Relaxed point defects in Sr2Ag3Sn (Pmc21)

Each is one defect in a periodic cell, named by the atoms that it adds and removes. Nearby atoms may have rearranged, and its site needn't be the most stable one. Unless it was free, the lattice is the bulk crystal's, which may come from another functional.

One Sr vacancy (Ag24Sn8Sr15), relaxed in r2SCAN:
47
Lattice="0 8.3016 -7.8828 -9.7517 0 7.8828 -19.5035 16.6032 15.7655" pbc="T T T"
Ag -2.498 9.603 -5.325
Sr -2.369 3.686 0.092
Sr -7.383 11.988 0.092
Sn -7.346 6.946 1.444
Ag -4.886 5.509 1.58
Ag -9.752 13.801 1.616
Ag -4.905 2.796 2.449
Ag -9.752 11.091 2.517
Ag -12.177 17.892 2.485
Ag -7.254 9.603 2.558
Sr -9.752 7.917 3.827
Sr -7.344 4.539 4.013
Sr -12.191 12.843 4.041
Sn -7.285 1.431 5.398
Ag -9.752 2.735 5.544
Sn -12.176 9.716 5.462
Ag -14.616 11.114 5.537
Ag -9.752 5.509 6.347
Ag -12.178 6.971 6.438
Ag -14.63 13.825 6.392
Ag -17.077 15.273 6.438
Sr -14.588 8.728 7.866
Sr -12.196 12.099 7.972
Sr -17.06 20.4 7.972
Sn -12.182 6.864 9.39
Sn -17.073 15.165 9.39
Ag -19.503 22.131 9.444
Ag -14.617 13.811 9.463
Ag -14.599 11.097 10.332
Ag -19.503 19.377 10.27
Ag -17.078 17.892 10.368
Sr -14.634 7.859 11.811
Sr -17.064 12.843 11.923
Sr -19.503 16.2 11.914
Sr -21.911 21.142 11.895
Sn -17.079 9.716 13.345
Sn -21.971 18.034 13.28
Ag -24.391 19.416 13.42
Ag -19.503 11.129 13.456
Ag -19.503 13.854 14.335
Ag -24.377 22.127 14.275
Ag -21.91 15.382 14.367
Ag -26.849 23.684 14.367
Sr -24.419 17.03 15.749
Sr -19.503 8.704 15.752
Sn -21.909 15.248 17.21
Sr -24.373 16.161 19.693

One Ag vacancy (Ag23Sn8Sr16), relaxed in r2SCAN:
47
Lattice="0 8.3016 -7.8828 -9.7517 0 7.8828 -19.5035 16.6032 15.7655" pbc="T T T"
Ag -2.429 9.581 -5.366
Sr -2.423 3.788 0.053
Sr -7.314 12.133 0.053
Sn -7.314 6.882 1.488
Ag -4.879 5.509 1.589
Ag -9.738 13.828 1.585
Ag -4.862 2.763 2.417
Ag -9.84 11.148 2.456
Ag -12.199 17.882 2.517
Sr -9.64 7.944 3.891
Sr -7.314 4.492 3.997
Sr -12.221 12.821 4.016
Sn -12.177 9.693 5.449
Sn -7.314 1.387 5.518
Ag -9.753 2.768 5.538
Ag -14.627 11.07 5.538
Ag -9.736 5.515 6.314
Ag -14.644 13.817 6.314
Ag -12.166 6.972 6.436
Ag -17.066 15.289 6.416
Sr -9.791 0.403 7.861
Sr -14.589 8.704 7.861
Sr -12.205 12.09 7.936
Sr -17.066 20.366 7.982
Sn -12.19 6.875 9.394
Sn -17.066 15.205 9.411
Ag -14.641 13.828 9.468
Ag -19.501 22.112 9.471
Ag -14.539 11.148 10.339
Ag -19.517 19.367 10.299
Ag -17.066 17.924 10.425
Sr -14.739 7.944 11.774
Sr -19.504 16.176 11.819
Sr -17.066 12.842 11.937
Sr -21.91 21.123 11.899
Sn -21.954 17.994 13.331
Sn -17.066 9.757 13.395
Ag -19.507 11.098 13.389
Ag -24.376 19.399 13.389
Ag -19.511 13.817 14.253
Ag -21.965 15.274 14.319
Ag -24.372 22.119 14.253
Ag -26.817 23.581 14.354
Sr -19.494 8.723 15.75
Sr -24.389 17.024 15.75
Sn -21.941 15.176 17.276
Sr -24.379 16.176 19.701

One Sn vacancy (Ag24Sn7Sr16), relaxed in r2SCAN:
47
Lattice="0 8.3016 -7.8828 -9.7517 0 7.8828 -19.5035 16.6032 15.7655" pbc="T T T"
Ag -2.425 9.628 -5.347
Sr -2.482 3.781 0.075
Sr -7.314 12.112 0.054
Sn -7.314 6.875 1.511
Ag -4.875 5.534 1.625
Ag -9.767 13.821 1.556
Ag -7.314 9.677 2.267
Ag -4.87 2.787 2.405
Ag -9.751 11.093 2.417
Ag -12.202 17.93 2.535
Sr -7.314 4.499 3.979
Sr -9.616 7.96 3.966
Sr -12.164 12.798 4.011
Sn -7.314 1.424 5.475
Ag -9.791 2.768 5.518
Sn -12.146 9.625 5.476
Ag -14.588 11.069 5.518
Ag -9.785 5.5 6.331
Ag -14.595 13.802 6.331
Ag -12.224 6.942 6.493
Ag -17.066 15.165 6.467
Sr -9.773 0.418 7.882
Sr -14.606 8.72 7.882
Sr -17.066 20.388 7.903
Sr -12.146 12.083 7.958
Sn -12.2 6.905 9.446
Ag -14.613 13.821 9.439
Sn -17.066 15.186 9.425
Ag -19.504 22.137 9.508
Ag -14.628 11.093 10.3
Ag -17.066 17.946 10.337
Ag -19.509 19.39 10.287
Sr -14.764 7.96 11.849
Sr -19.479 16.178 11.817
Sr -17.066 12.747 11.876
Sr -21.967 21.1 11.894
Ag -19.49 11.112 13.407
Sn -21.985 17.926 13.359
Ag -24.393 19.413 13.407
Ag -19.463 13.816 14.216
Ag -24.42 22.118 14.216
Ag -26.817 23.606 14.324
Ag -21.907 15.244 14.376
Sr -19.511 8.692 15.768
Sr -24.371 16.993 15.768
Sn -21.931 15.207 17.329
Sr -24.404 16.178 19.7
